Relaxed structures: In0.5Al0.5As/In0.75Ga0.25P on In0.5Al0.5As(001)

Each layer is strained to the substrate's lattice, and an alloy is one quasirandom cell.

Bulk In0.75Ga0.25P, strained in its (001) plane (4 Ga, 12 In and 16 P atoms), relaxed in r2SCAN+rVV10:
32
Lattice="8.3099 0 0 0 8.3099 0 0 0 11.3177" pbc="T T T"
In 4.173 0.018 0.683
In 8.29 0.022 0.668
Ga 4.177 4.137 0.686
In 8.293 4.136 0.67
P 2.191 4.141 2.03
P 2.085 0.007 2.116
P 6.124 4.155 2.061
P 6.225 8.309 2.148
In 2.138 2.095 3.556
In 6.174 2.097 3.565
In 2.142 6.21 3.564
In 6.179 6.211 3.571
P 0.002 2.087 4.922
P 8.306 6.223 4.955
P 4.155 2.077 5.122
P 4.173 6.232 5.153
Ga 4.168 0.021 6.415
In 8.288 0.02 6.395
Ga 4.171 4.134 6.405
In 8.29 4.137 6.389
P 2.184 0.001 7.727
P 2.176 4.154 7.693
P 6.118 0.101 7.811
P 6.131 4.058 7.778
In 2.127 2.097 9.171
Ga 6.169 2.1 9.167
In 2.137 6.213 9.169
In 6.177 6.216 9.167
P 8.202 2.081 10.462
P 0.002 6.233 10.549
P 4.251 2.178 10.612
P 4.158 6.13 10.699

A superlattice of the two layers (12 Al, 24 As, 5 Ga, 31 In and 24 P atoms), relaxed in r2SCAN:
96
Lattice="8.3099 0 0 0 8.3099 0 0 0 34.5693" pbc="T T T"
Al 4.167 4.175 0.722
Al 8.296 4.174 0.716
Al 4.168 8.289 0.724
In 8.291 8.289 0.727
As 2.076 4.158 2.022
As 2.187 0.001 2.137
As 6.231 4.25 2.092
As 6.117 8.216 2.209
In 2.118 2.118 3.65
In 6.199 2.114 3.635
In 2.114 6.196 3.65
Al 6.201 6.197 3.609
As 8.194 6.228 5.028
As 4.28 6.117 5.143
As 0 2.075 5.155
As 4.163 2.184 5.271
Al 4.192 4.19 6.662
In 8.269 4.192 6.665
In 4.194 8.269 6.659
In 8.267 8.267 6.662
As 2.185 4.272 8.07
As 6.119 4.158 8.189
As 2.077 8.203 8.182
As 6.23 0.001 8.301
In 2.116 2.114 9.581
Al 6.2 2.11 9.587
Al 2.112 6.203 9.574
Al 6.202 6.204 9.581
As 0 6.122 10.872
As 8.203 2.182 10.988
As 4.159 6.233 10.987
As 4.271 2.077 11.103
Al 4.188 4.189 12.394
Al 8.275 4.19 12.382
Al 4.19 8.275 12.406
In 8.27 8.271 12.397
As 2.074 4.163 13.662
As 6.235 4.276 13.792
As 2.183 8.309 13.788
As 6.119 8.195 13.918
In 2.115 2.125 15.296
In 6.203 2.12 15.306
In 2.112 6.191 15.31
Al 6.203 6.192 15.341
As 8.221 6.228 16.731
As 0.009 2.078 16.819
As 4.247 6.11 16.831
As 4.154 2.197 16.917
In 4.165 8.286 18.302
In 8.3 8.283 18.348
Ga 4.169 4.177 18.356
In 8.302 4.179 18.353
P 2.195 4.189 19.709
P 6.121 4.164 19.725
P 2.101 8.278 19.778
P 6.21 8.3 19.793
In 2.144 2.093 21.184
In 6.171 2.092 21.211
In 6.173 6.216 21.239
In 2.147 6.217 21.27
P 0.007 2.087 22.56
P 8.297 6.226 22.626
P 4.152 2.077 22.769
P 4.182 6.233 22.833
In 8.287 0.028 24.048
In 8.288 4.13 24.043
Ga 4.17 0.027 24.074
Ga 4.172 4.129 24.065
P 2.176 4.151 25.349
P 2.183 0.003 25.378
P 6.131 4.054 25.436
P 6.118 0.104 25.463
In 2.127 2.093 26.822
Ga 6.167 2.097 26.817
In 2.139 6.216 26.819
In 6.175 6.219 26.819
P 8.201 2.076 28.099
P 0.002 6.237 28.195
P 4.251 2.167 28.261
P 4.156 6.139 28.358
In 8.289 0.029 29.628
Ga 4.176 4.129 29.639
In 8.292 4.129 29.614
In 4.173 0.024 29.677
P 2.185 4.117 30.968
P 6.127 4.145 31
P 2.064 0.029 31.098
P 6.245 0.006 31.132
In 6.202 2.117 32.537
In 2.111 6.189 32.471
In 6.202 6.19 32.511
In 2.113 2.115 32.556
P 0.01 6.113 33.921
P 8.298 2.192 33.978
P 4.145 6.23 34.027
P 4.173 2.079 34.084
